Relaxed crystal structures

EuMg2Al2N4 (Cm), relaxed in r2SCAN:
{"group": "Cm", "cell": {"a": 11.519, "b": 3.295, "c": 8.158, "beta": 134.64}, "sites": [["Eu", "2a", 0, 0, 0], ["Mg", "2a", 0.1837, 0, 0.5539], ["Mg", "2a", 0.6496, 0, 0.8336], ["Al", "2a", 0.3839, 0, 0.1923], ["Al", "2a", 0.8211, 0, 0.4621], ["N", "2a", 0.2724, 0, 0.8763], ["N", "2a", 0.4068, 0, 0.6357], ["N", "2a", 0.6046, 0, 0.348], ["N", "2a", 0.8102, 0, 0.22]]}

MnAlSiN3 (Cc), relaxed in r2SCAN:
{"group": "Cc", "cell": {"a": 9.46, "b": 5.464, "c": 4.946, "beta": 90.24}, "sites": [["Mn", "4a", 0, 0.3451, 0], ["Si", "4a", 0.1686, 0.8416, 0.0036], ["Al", "4a", 0.8301, 0.8398, 0.0083], ["N", "4a", 0.1853, 0.8642, 0.3599], ["N", "4a", 0.807, 0.8378, 0.3859], ["N", "4a", 0.0072, 0.2825, 0.4186]]}

NaAlSi2N4 (Pc), relaxed in r2SCAN:
{"group": "Pn", "cell": {"a": 6.38, "b": 5.257, "c": 4.988, "beta": 89.92}, "sites": [["Na", "2a", 0.623, 0.8327, 0.99], ["Al", "2a", 0.3763, 0.6603, 0.503], ["Si", "2a", 0.1246, 0.8118, 0.004], ["Si", "2a", 0.874, 0.668, 0.5046], ["N", "2a", 0.1108, 0.76, 0.35], ["N", "2a", 0.9169, 0.6609, 0.8485], ["N", "2a", 0.6401, 0.8566, 0.4504], ["N", "2a", 0.3316, 0.636, 0.8767]]}

NaAlSi2N4 (P21), relaxed in r2SCAN:
{"group": "P2_1", "cell": {"a": 6.412, "b": 4.945, "c": 5.341, "beta": 90.25}, "sites": [["Na", "2a", 0.6257, 0.99, 0.087], ["Al", "2a", 0.8758, -0.007, 0.5923], ["Si", "2a", 0.1246, 0.0099, 0.0627], ["Si", "2a", 0.3746, 0.0085, 0.5792], ["N", "2a", 0.0754, 0.3512, 0.0948], ["N", "2a", 0.3882, 0.3519, 0.5019], ["N", "2a", 0.6679, 0.4592, 0.1177], ["N", "2a", 0.8617, 0.3859, 0.609]]}

LiAlVN3 (Cc), relaxed in r2SCAN:
{"group": "Cc", "cell": {"a": 9.48, "b": 5.554, "c": 5.014, "beta": 90.05}, "sites": [["Li", "4a", 0, 0.3382, 0], ["V", "4a", 0.1665, 0.835, 0.0076], ["Al", "4a", 0.8323, 0.8383, 0.0156], ["N", "4a", 0.1842, 0.8537, 0.3741], ["N", "4a", 0.8104, 0.8477, 0.3875], ["N", "4a", 0.0064, 0.2897, 0.4271]]}

Li2MnAlN4 (Pc), relaxed in r2SCAN:
{"group": "Pn", "cell": {"a": 6.449, "b": 5.313, "c": 5.018, "beta": 90.2}, "sites": [["Li", "2a", 0.623, 0.8406, 0.99], ["Li", "2a", 0.3782, 0.6844, 0.4938], ["Mn", "2a", 0.1243, 0.8215, 0.0038], ["Al", "2a", 0.8732, 0.6745, 0.5006], ["N", "2a", 0.1066, 0.8051, 0.3357], ["N", "2a", 0.9116, 0.6933, 0.8706], ["N", "2a", 0.6482, 0.8761, 0.4081], ["N", "2a", 0.3393, 0.6609, 0.9081]]}

Be2AlVN4 (Pc), relaxed in r2SCAN:
{"group": "Pn", "cell": {"a": 5.94, "b": 5.172, "c": 4.734, "beta": 89.94}, "sites": [["Be", "2a", 0.625, 0.8338, 0], ["Be", "2a", 0.3758, 0.6741, 0.4998], ["V", "2a", 0.1244, 0.8381, -0.0044], ["Al", "2a", 0.8746, 0.6598, 0.4939], ["N", "2a", 0.1338, 0.8386, 0.3757], ["N", "2a", 0.873, 0.6606, 0.8948], ["N", "2a", 0.6157, 0.8331, 0.3724], ["N", "2a", 0.3785, 0.6827, 0.8724]]}

Be3AlCrN5 (P21), relaxed in r2SCAN:
{"group": "P2_1", "cell": {"a": 5.077, "b": 4.686, "c": 7.726, "beta": 109.08}, "sites": [["Be", "2a", 0.3366, -0.0012, 0.005], ["Be", "2a", 0.5437, -0.0004, 0.3969], ["Cr", "2a", 0.7368, -0.0011, 0.8052], ["Be", "2a", 0.9223, 0, 0.1991], ["Al", "2a", 0.1335, 0.0105, 0.5975], ["N", "2a", 0.3397, 0.3771, 0.0056], ["N", "2a", 0.5104, 0.3768, 0.3966], ["N", "2a", 0.7339, 0.3631, 0.8008], ["N", "2a", 0.9346, 0.3781, 0.1868], ["N", "2a", 0.1445, 0.4037, 0.6125]]}
